Relaxed point defects in AlN (P63mc)

Each is one defect in a periodic cell, named by the atoms that it adds and removes. Nearby atoms may have rearranged, and its site needn't be the most stable one. Unless it was free, the lattice is the bulk crystal's, which may come from another functional.

Ni in place of one Al atom (Al31N32Ni, charge -1, atomic moments summing to 1.8 μB), relaxed in r2SCAN:
64
Lattice="-1.5534 8.0718 -4.9788 -1.5534 8.0718 4.9788 7.7671 2.6906 -4.9788" pbc="T T T"
N 4.662 9.868 -8.061
Al 3.112 8.973 -7.468
Al 6.215 8.974 -7.468
Al 4.667 11.668 -7.473
N 4.658 6.281 -5.569
N 0.134 8.893 -5.611
N 3.134 8.969 -5.571
N 6.209 8.986 -5.572
N 1.551 11.657 -5.571
N 4.649 11.662 -5.56
N 3.105 14.352 -5.572
N 4.663 17.046 -5.57
Al 3.108 7.176 -4.986
Al 6.215 7.18 -4.98
Al 1.569 9.857 -4.983
Al 4.666 9.875 -4.978
Al 3.1 12.558 -4.983
Al 4.656 15.254 -4.982
N 1.556 4.485 -3.083
N 4.654 4.489 -3.077
N 0.005 7.172 -3.078
N 3.107 7.176 -3.085
N 6.208 7.18 -3.076
N 1.56 9.864 -3.079
N 4.662 9.865 -3.083
N -0.001 12.556 -3.082
N 3.097 12.563 -3.089
N 1.553 15.249 -3.077
N 4.649 15.253 -3.089
N -1.555 9.867 -2.977
Al -0.005 3.593 -2.479
Al 3.106 3.587 -2.492
Al 1.555 6.276 -2.489
Al 4.662 6.279 -2.493
Al -0.006 8.974 -2.492
Al 3.111 8.97 -2.489
Al 6.215 8.972 -2.491
Al -1.556 11.65 -2.495
Al 1.55 11.658 -2.49
Al 4.655 11.663 -2.477
Al 0.001 14.345 -2.489
Al 3.107 14.35 -2.487
N -0.014 3.694 -0.618
N 1.565 6.287 -0.593
N 0.009 8.965 -0.581
N 3.106 8.956 -0.593
N 4.564 11.622 -0.616
N -1.561 11.67 -0.582
N 1.537 11.657 -0.594
N 0.014 14.329 -0.592
Ni 0.037 1.777 -0.024
Al 1.542 4.485 -0.005
Al 0.003 7.172 -0.007
Al 3.108 7.175 0.002
Al -1.555 9.868 -0.012
Al 1.559 9.866 -0.007
Al 4.656 9.878 -0.004
Al -0.005 12.549 0
Al 3.103 12.554 -0.002
Al -1.538 15.241 -0.004
N 0.002 7.163 1.888
N -1.55 9.865 1.901
N 1.565 9.871 1.888
Al 0.015 8.961 2.489

Ni in place of one Al atom (Al31N32Ni, charge +1, atomic moments summing to 3.4 μB), loosely relaxed in r2SCAN:
64
Lattice="-1.5534 8.0718 -4.9788 -1.5534 8.0718 4.9788 7.7671 2.6906 -4.9788" pbc="T T T"
N 4.665 9.866 -8.052
Al 6.22 8.969 -7.461
Al 4.633 11.652 -7.464
N 4.658 6.28 -5.572
N 0.011 8.955 -5.597
N 3.105 8.969 -5.572
N 6.215 8.972 -5.562
N 1.56 11.657 -5.575
N 4.662 11.661 -5.571
N 3.111 14.351 -5.569
N 4.665 17.038 -5.571
Al 4.646 4.5 -4.979
Al 0.003 7.155 -4.966
Al 3.103 7.176 -4.981
Al 6.187 7.184 -4.975
Al 1.568 9.875 -4.973
Al 4.657 9.867 -4.982
Al 3.11 12.562 -4.981
Al 4.658 15.243 -4.974
N 1.55 4.482 -3.074
N 4.657 4.487 -3.087
N 0 7.173 -3.078
N 3.108 7.175 -3.083
N 6.213 7.176 -3.081
N -1.555 9.868 -3.056
N 1.558 9.867 -3.085
N 4.663 9.87 -3.077
N 0.003 12.553 -3.076
N 3.106 12.557 -3.081
N 1.556 15.247 -3.084
N 4.663 15.248 -3.072
Al 3.106 3.584 -2.496
Al 1.558 6.279 -2.491
Al 4.656 6.279 -2.489
Al 0.027 8.958 -2.493
Al 3.11 8.965 -2.493
Al 6.217 8.976 -2.494
Al -1.556 11.688 -2.479
Al 1.561 11.655 -2.487
Al 4.662 11.667 -2.517
Al 0.004 14.357 -2.492
Al 3.105 14.35 -2.492
Al 1.55 17.036 -2.493
N 0.014 3.619 -0.577
N 1.556 6.28 -0.592
N 0.002 8.971 -0.598
N 3.109 8.967 -0.595
N 4.649 11.63 -0.594
N -1.552 11.661 -0.588
N 1.557 11.658 -0.59
N 0 14.348 -0.593
Ni -0.001 1.796 -0.001
Al 1.589 4.501 0.01
Al 0.005 7.177 -0.007
Al 3.11 7.175 -0.003
Al 4.661 9.832 0.014
Al -1.55 9.865 -0.008
Al 1.558 9.864 -0.008
Al 0.005 12.557 0
N 0.002 7.174 1.896
N -1.555 9.869 1.892
N 1.558 9.868 1.892
Al 0.001 8.974 2.449
Al -1.555 11.655 2.471

Ni in place of one Al atom (Al31N32Ni, charge +3), relaxed in r2SCAN:
64
Lattice="-1.5534 8.0718 -4.9788 -1.5534 8.0718 4.9788 7.7671 2.6906 -4.9788" pbc="T T T"
N 4.66 9.851 -8.063
Al 6.217 8.957 -7.469
Al 4.603 11.62 -7.482
N 4.649 6.285 -5.585
N -0.065 9.007 -5.564
N 3.087 8.971 -5.578
N 6.221 8.954 -5.574
N 1.567 11.667 -5.582
N 4.674 11.656 -5.6
N 3.108 14.349 -5.572
N 4.661 17.026 -5.582
Al 4.622 4.535 -4.962
Al 3.094 7.183 -4.979
Al 6.152 7.183 -4.963
Al 1.593 9.916 -4.96
Al 4.659 9.858 -4.998
Al 3.121 12.566 -4.997
Al 4.659 15.23 -4.997
N 1.549 4.479 -3.088
N 4.659 4.489 -3.09
N -0.004 7.167 -3.088
N 3.104 7.176 -3.084
N 6.209 7.173 -3.09
N -1.549 9.862 -3.149
N 1.558 9.873 -3.088
N 4.662 9.871 -3.089
N 0.011 12.563 -3.083
N 3.117 12.554 -3.082
N 1.552 15.248 -3.095
N 4.667 15.239 -3.083
Al 4.675 11.664 -2.578
Al 3.105 3.59 -2.502
Al 1.558 6.273 -2.503
Al 4.652 6.283 -2.487
Al 0.063 8.932 -2.502
Al 3.114 8.967 -2.504
Al 6.211 8.968 -2.502
Al -1.549 11.727 -2.503
Al 1.565 11.662 -2.491
Al 0.005 14.367 -2.499
Al 3.099 14.354 -2.506
Al 1.541 17.028 -2.499
N 0.009 3.529 -0.59
N 1.541 6.268 -0.602
N 0 8.969 -0.617
N 3.11 8.985 -0.602
N -1.544 11.649 -0.621
N 1.57 11.661 -0.595
N 4.714 11.681 -0.59
N -0.012 14.367 -0.6
Ni -0.01 1.799 -0.004
Al 1.622 4.5 0.022
Al -0.005 7.171 -0.01
Al 3.112 7.172 -0.004
Al 4.681 9.798 0.021
Al -1.548 9.863 -0.036
Al 1.555 9.872 -0.01
Al 0.006 12.562 -0.019
Al -1.577 15.188 0.019
N -0.006 7.183 1.9
N -1.555 9.866 1.855
N 1.543 9.866 1.901
Al -0.019 8.979 2.406
Al -1.551 11.643 2.401

Ni in place of one Al atom (Al31N32Ni, charge -3), loosely relaxed in r2SCAN:
64
Lattice="-1.5534 8.0718 -4.9788 -1.5534 8.0718 4.9788 7.7671 2.6906 -4.9788" pbc="T T T"
N 4.648 9.858 -8.048
Al 3.086 8.981 -7.454
Al 6.21 8.968 -7.462
Al 4.635 11.658 -7.465
N 0.192 8.857 -5.785
N 4.634 6.293 -5.566
N 3.098 8.986 -5.557
N 6.187 8.983 -5.575
N 1.565 11.668 -5.586
N 3.111 14.35 -5.574
N 4.657 17.04 -5.58
N 4.612 11.644 -5.549
Al 3.077 7.195 -4.98
Al 6.227 7.158 -4.994
Al -0.045 7.257 -4.963
Al 1.449 9.876 -4.954
Al 4.642 9.869 -4.974
Al 3.093 12.555 -4.976
Al 4.655 15.266 -4.976
N 1.559 4.471 -3.09
N 4.637 4.489 -3.086
N 3.11 7.171 -3.076
N 6.202 7.194 -3.085
N 4.677 9.865 -3.09
N 0.004 12.575 -3.061
N 3.094 12.58 -3.09
N 1.543 15.255 -3.07
N 4.635 15.25 -3.09
N 0.018 7.128 -3.048
N 1.614 9.875 -3.036
N -1.623 9.902 -2.748
Al -0.034 8.992 -2.595
Al -0.007 3.565 -2.47
Al 3.099 3.577 -2.5
Al 1.562 6.25 -2.473
Al 4.67 6.274 -2.497
Al 3.14 8.971 -2.472
Al 6.221 8.983 -2.499
Al -1.562 11.677 -2.489
Al 1.556 11.665 -2.479
Al 4.675 11.675 -2.466
Al -0.017 14.364 -2.477
Al 3.098 14.357 -2.481
N -0.024 3.709 -0.651
N 4.526 11.602 -0.652
N 1.585 6.255 -0.582
N 0.034 8.947 -0.617
N 3.133 8.939 -0.582
N -1.564 11.713 -0.57
N 1.526 11.676 -0.593
N -0.014 14.35 -0.58
Al 0.01 7.156 -0.051
Al -1.556 9.868 -0.122
Al 1.571 9.865 -0.052
Al 1.516 4.405 0.008
Al 3.107 7.167 0.006
Al 4.685 9.923 -0.001
Al -0.012 12.571 0.004
Al 3.127 12.551 -0.015
Ni 0.416 1.656 0.328
N -0.002 7.149 1.834
N -1.563 9.871 1.811
N 1.575 9.883 1.833
Al -0.004 8.972 2.392

Ni in place of one Al atom (Al31N32Ni, charge -2, atomic moments summing to 1 μB), relaxed in r2SCAN:
64
Lattice="-1.5534 8.0718 -4.9788 -1.5534 8.0718 4.9788 7.7671 2.6906 -4.9788" pbc="T T T"
N 4.653 9.864 -8.059
Al 3.102 8.976 -7.459
Al 6.207 8.974 -7.468
Al 4.668 11.667 -7.48
N 0.15 8.845 -5.651
N 4.641 6.287 -5.571
N 3.112 8.979 -5.563
N 6.19 8.993 -5.575
N 1.566 11.667 -5.586
N 4.64 11.659 -5.559
N 3.103 14.349 -5.577
N 4.656 17.033 -5.576
Al 3.09 7.183 -4.984
Al 6.206 7.18 -4.987
Al 1.501 9.87 -4.977
Al 4.649 9.878 -4.977
Al 3.1 12.557 -4.983
Al 4.651 15.251 -4.987
N 1.558 4.481 -3.091
N 4.654 4.488 -3.086
N 0.004 7.163 -3.076
N 3.104 7.174 -3.081
N 6.206 7.179 -3.08
N 1.569 9.862 -3.066
N 4.666 9.861 -3.087
N 0.003 12.563 -3.07
N 3.096 12.567 -3.092
N 1.547 15.251 -3.073
N 4.638 15.256 -3.099
N -1.554 9.865 -2.883
Al -0.013 3.59 -2.485
Al 3.107 3.586 -2.5
Al 1.554 6.266 -2.481
Al 4.662 6.273 -2.499
Al -0.007 8.975 -2.494
Al 3.117 8.971 -2.483
Al 6.214 8.969 -2.494
Al -1.552 11.647 -2.497
Al 1.553 11.657 -2.485
Al 4.664 11.665 -2.458
Al -0.006 14.347 -2.486
Al 3.103 14.35 -2.488
N -0.036 3.76 -0.656
N 1.573 6.271 -0.587
N 3.114 8.943 -0.587
N 0.023 8.95 -0.576
N 4.547 11.599 -0.638
N -1.563 11.679 -0.576
N 1.536 11.658 -0.592
N 0.007 14.323 -0.589
Al 1.528 4.434 0.001
Al 0.004 7.155 -0.016
Al 3.105 7.169 0.003
Al -1.552 9.863 -0.039
Al 1.567 9.863 -0.013
Al 4.665 9.9 -0.01
Al -0.003 12.547 -0.002
Al 3.131 12.547 -0.015
Al -1.555 15.241 -0.007
Ni 0.244 1.903 0.086
N -0.002 7.152 1.873
N -1.551 9.866 1.875
N 1.563 9.872 1.878
Al 0.004 8.955 2.479

Ni in place of one Al atom (Al77N78Ni, atomic moments summing to 2.6 μB), relaxed in r2SCAN:
156
Lattice="10.874 2.6906 4.9788 6.2137 5.3812 -9.9576 -1.5534 8.0718 9.9576" pbc="T T T"
Al 7.774 6.274 -7.465
N 4.655 6.276 -5.563
N 7.771 6.276 -5.564
N 10.876 6.278 -5.568
Al 4.659 4.482 -4.978
Al 6.214 7.175 -4.987
Al 9.322 7.176 -4.979
Al 12.429 7.177 -4.98
N 4.66 4.484 -3.079
N 7.767 4.485 -3.08
N 6.213 7.176 -3.085
N 9.321 7.176 -3.08
N 12.428 7.176 -3.08
N 15.535 7.175 -3.08
N 7.767 9.867 -3.079
N 10.874 9.867 -3.079
N 13.979 9.867 -3.078
Al 3.106 3.587 -2.491
Al 6.213 3.587 -2.491
Al 4.661 6.279 -2.492
Al 7.766 6.28 -2.494
Al 10.874 6.28 -2.492
Al 13.981 6.278 -2.493
Al 6.213 8.969 -2.491
Al 9.321 8.97 -2.492
Al 12.426 8.97 -2.49
Al 15.526 8.965 -2.485
N 1.596 0.873 -0.606
N 3.11 3.589 -0.589
N 6.215 3.588 -0.592
N 4.662 6.278 -0.591
N 7.767 6.279 -0.594
N 10.874 6.277 -0.593
N 13.98 6.277 -0.594
N 6.214 8.967 -0.591
N 9.321 8.968 -0.592
N 12.426 8.969 -0.591
N 4.66 11.656 -0.59
N 7.771 11.654 -0.59
N 10.874 11.66 -0.589
N 13.979 11.66 -0.587
Al 3.117 1.799 0.003
Al 1.562 4.489 0.002
Al 4.663 4.485 -0.001
Al 7.768 4.486 -0.004
Al 10.875 4.484 -0.004
Al 3.11 7.176 -0.001
Al 6.215 7.175 -0.002
Al 9.32 7.174 -0.005
Al 12.428 7.175 -0.005
Al 4.661 9.863 -0.001
Al 7.768 9.862 0
Al 10.873 9.865 -0.001
Al 13.978 9.866 0.001
Al 6.214 12.545 0.003
Al 9.32 12.557 0.001
N 3.109 1.794 1.901
N 1.554 4.484 1.9
N 4.659 4.484 1.9
N 7.767 4.487 1.894
N 10.874 4.484 1.895
N 3.108 7.176 1.898
N 6.213 7.176 1.898
N 9.319 7.174 1.893
N 12.429 7.174 1.894
N 4.661 9.869 1.899
N 7.767 9.864 1.899
N 10.873 9.865 1.899
N 13.98 9.865 1.9
N 6.215 12.555 1.9
N 9.32 12.557 1.901
N 12.426 12.557 1.901
N 15.533 12.557 1.9
N -0.001 1.794 1.952
Al 3.106 3.587 2.493
Al 6.215 3.589 2.488
Al 9.322 3.588 2.48
Al 1.555 6.279 2.487
Al 4.66 6.278 2.488
Al 7.766 6.279 2.487
Al 10.874 6.277 2.479
Al 3.108 8.969 2.487
Al 6.213 8.969 2.488
Al 9.321 8.966 2.487
Al 12.426 8.967 2.487
Al 4.661 11.662 2.492
Al 7.768 11.658 2.489
Al 10.873 11.659 2.489
Al 13.98 11.659 2.488
Al 9.323 14.351 2.49
Al 12.43 14.352 2.488
N 0 3.593 4.395
N 3.107 3.589 4.391
N 6.208 3.589 4.388
N 9.278 3.564 4.374
N 1.554 6.28 4.386
N 4.659 6.28 4.388
N 7.764 6.28 4.387
N 10.874 6.324 4.373
N 3.108 8.969 4.387
N 6.212 8.969 4.388
N 9.317 8.972 4.386
N 12.431 8.973 4.387
N 4.659 11.658 4.39
N 7.768 11.66 4.389
N 10.872 11.658 4.389
N 13.981 11.659 4.388
N 12.424 14.345 4.387
Al 1.554 4.487 4.979
Al 4.658 4.487 4.979
Al 7.758 4.491 4.983
Ni 10.874 4.483 4.981
Al 3.106 7.176 4.979
Al 6.212 7.176 4.978
Al 9.311 7.179 4.982
Al 1.554 9.866 4.974
Al 4.66 9.865 4.979
Al 7.765 9.866 4.978
Al 10.874 9.863 4.977
Al 6.213 12.554 4.978
Al 9.321 12.556 4.979
Al 12.427 12.553 4.977
Al 13.981 15.236 4.981
N -0.001 7.174 6.873
N 3.107 7.175 6.879
N 6.215 7.174 6.878
N 9.319 7.175 6.878
N 1.555 9.867 6.873
N 4.66 9.865 6.878
N 7.766 9.866 6.877
N 10.874 9.864 6.876
N 9.321 12.556 6.88
N 12.428 12.556 6.877
Al 1.552 6.28 7.467
Al 4.66 6.28 7.469
Al 7.767 6.278 7.472
Al 10.874 6.286 7.472
Al 0 8.969 7.458
Al 3.105 8.969 7.468
Al 6.213 8.968 7.467
Al 9.319 8.969 7.465
Al 7.766 11.659 7.466
Al 10.876 11.658 7.465
N 3.114 8.969 9.368
N 6.215 8.969 9.366
N 9.321 8.969 9.364
N 7.768 11.66 9.365
N 10.874 11.659 9.364
Al 6.213 7.176 9.959
Al 9.319 7.177 9.958
Al 4.665 9.868 9.957
Al 7.769 9.866 9.953
Al 10.874 9.865 9.953
N 4.662 9.867 11.857
N 7.769 9.865 11.852
Al 9.321 8.969 12.445

Ni in place of one Al atom (Al77N78Ni, charge +2, atomic moments summing to 0.9 μB), loosely relaxed in r2SCAN:
156
Lattice="10.874 2.6906 4.9788 6.2137 5.3812 -9.9576 -1.5534 8.0718 9.9576" pbc="T T T"
Al 7.811 6.246 -7.485
N 4.67 6.284 -5.594
N 7.76 6.283 -5.596
N 10.88 6.282 -5.57
Al 4.662 4.481 -4.983
Al 6.215 7.174 -4.979
Al 9.325 7.176 -4.983
Al 12.431 7.179 -4.975
N 4.656 4.486 -3.085
N 7.764 4.488 -3.085
N 6.213 7.173 -3.088
N 9.316 7.173 -3.086
N 12.429 7.178 -3.079
N 15.536 7.171 -3.082
N 7.764 9.861 -3.089
N 10.875 9.866 -3.083
N 13.978 9.873 -3.082
Al 3.108 3.588 -2.496
Al 6.212 3.588 -2.495
Al 4.66 6.278 -2.49
Al 7.766 6.278 -2.491
Al 10.872 6.279 -2.496
Al 13.972 6.271 -2.488
Al 15.494 8.947 -2.502
Al 6.214 8.965 -2.492
Al 9.319 8.968 -2.497
Al 12.418 8.968 -2.487
N 1.542 0.869 -0.58
N 3.103 3.584 -0.593
N 6.21 3.585 -0.592
N 4.655 6.276 -0.593
N 7.765 6.278 -0.59
N 10.872 6.281 -0.592
N 13.979 6.278 -0.588
N 6.214 8.965 -0.595
N 9.322 8.968 -0.595
N 12.429 8.969 -0.59
N 4.663 11.647 -0.598
N 7.769 11.654 -0.596
N 10.873 11.659 -0.591
N 13.978 11.66 -0.59
Al 3.136 1.814 0.016
Al 1.589 4.496 0.016
Al 4.667 4.489 -0.003
Al 7.762 4.485 -0.013
Al 10.876 4.484 -0.035
Al 3.106 7.175 -0.003
Al 6.209 7.174 -0.004
Al 9.317 7.178 -0.013
Al 12.425 7.176 -0.009
Al 4.659 9.845 -0.003
Al 7.769 9.855 -0.003
Al 10.873 9.867 -0.002
Al 13.978 9.869 -0.004
Al 6.214 12.494 0.014
Al 9.323 12.549 0.001
Al 12.423 12.555 0.002
N 0.008 1.796 1.837
N 3.113 1.794 1.897
N 1.557 4.486 1.895
N 4.661 4.484 1.896
N 7.771 4.488 1.901
N 10.879 4.485 1.879
N 3.104 7.174 1.894
N 6.208 7.176 1.894
N 9.315 7.174 1.898
N 12.419 7.169 1.907
N 4.657 9.863 1.894
N 7.764 9.861 1.895
N 10.872 9.864 1.899
N 13.981 9.86 1.894
N 6.215 12.542 1.897
N 9.319 12.556 1.899
N 12.428 12.558 1.901
N 15.536 12.551 1.89
Al 9.332 3.597 2.421
Al 10.861 6.271 2.43
Al 3.115 3.591 2.494
Al 6.214 3.588 2.482
Al 1.554 6.29 2.49
Al 4.657 6.28 2.488
Al 7.755 6.286 2.482
Al 3.105 8.967 2.489
Al 6.21 8.968 2.489
Al 9.319 8.973 2.483
Al 12.423 8.97 2.481
Al 4.66 11.646 2.497
Al 7.777 11.648 2.492
Al 10.874 11.659 2.486
Al 13.98 11.656 2.483
Al 9.334 14.345 2.49
Al 12.427 14.351 2.481
N 0 3.575 4.361
N 3.113 3.586 4.385
N 6.235 3.592 4.385
N 9.35 3.617 4.39
N 1.552 6.273 4.385
N 4.657 6.277 4.386
N 7.753 6.292 4.383
N 10.833 6.268 4.396
N 3.104 8.968 4.389
N 6.211 8.975 4.388
N 9.317 8.972 4.385
N 12.415 8.957 4.384
N 4.659 11.659 4.388
N 7.768 11.665 4.388
N 10.875 11.663 4.386
N 13.976 11.656 4.383
N 12.438 14.368 4.384
Ni 10.898 4.495 4.94
Al 1.559 4.482 4.972
Al 4.662 4.489 4.979
Al 7.742 4.532 4.996
Al 3.105 7.173 4.976
Al 6.194 7.188 4.978
Al 9.262 7.206 4.995
Al 1.554 9.863 4.971
Al 4.656 9.865 4.979
Al 7.759 9.874 4.979
Al 10.869 9.871 4.979
Al 6.211 12.553 4.975
Al 9.323 12.559 4.981
Al 12.428 12.555 4.977
Al 14.005 15.204 4.996
N -0.002 7.171 6.878
N 3.103 7.173 6.875
N 6.209 7.177 6.876
N 9.309 7.184 6.877
N 1.547 9.863 6.885
N 4.655 9.866 6.879
N 7.762 9.868 6.877
N 10.872 9.865 6.876
N 9.32 12.557 6.881
N 12.429 12.557 6.874
Al -0.007 8.963 7.414
Al 1.557 6.271 7.461
Al 4.656 6.279 7.468
Al 7.754 6.288 7.478
Al 10.868 6.331 7.451
Al 3.108 8.962 7.462
Al 6.209 8.97 7.467
Al 9.314 8.986 7.469
Al 7.764 11.662 7.462
Al 10.875 11.661 7.461
N 3.095 8.964 9.364
N 6.21 8.967 9.368
N 9.319 8.967 9.368
N 7.763 11.658 9.368
N 10.877 11.656 9.365
Al 7.764 9.863 9.946
Al 10.875 9.862 9.947
Al 9.316 7.173 9.951
Al 4.66 9.864 9.954
N 4.662 9.869 11.854
N 7.771 9.871 11.861
Al 9.322 8.958 12.436
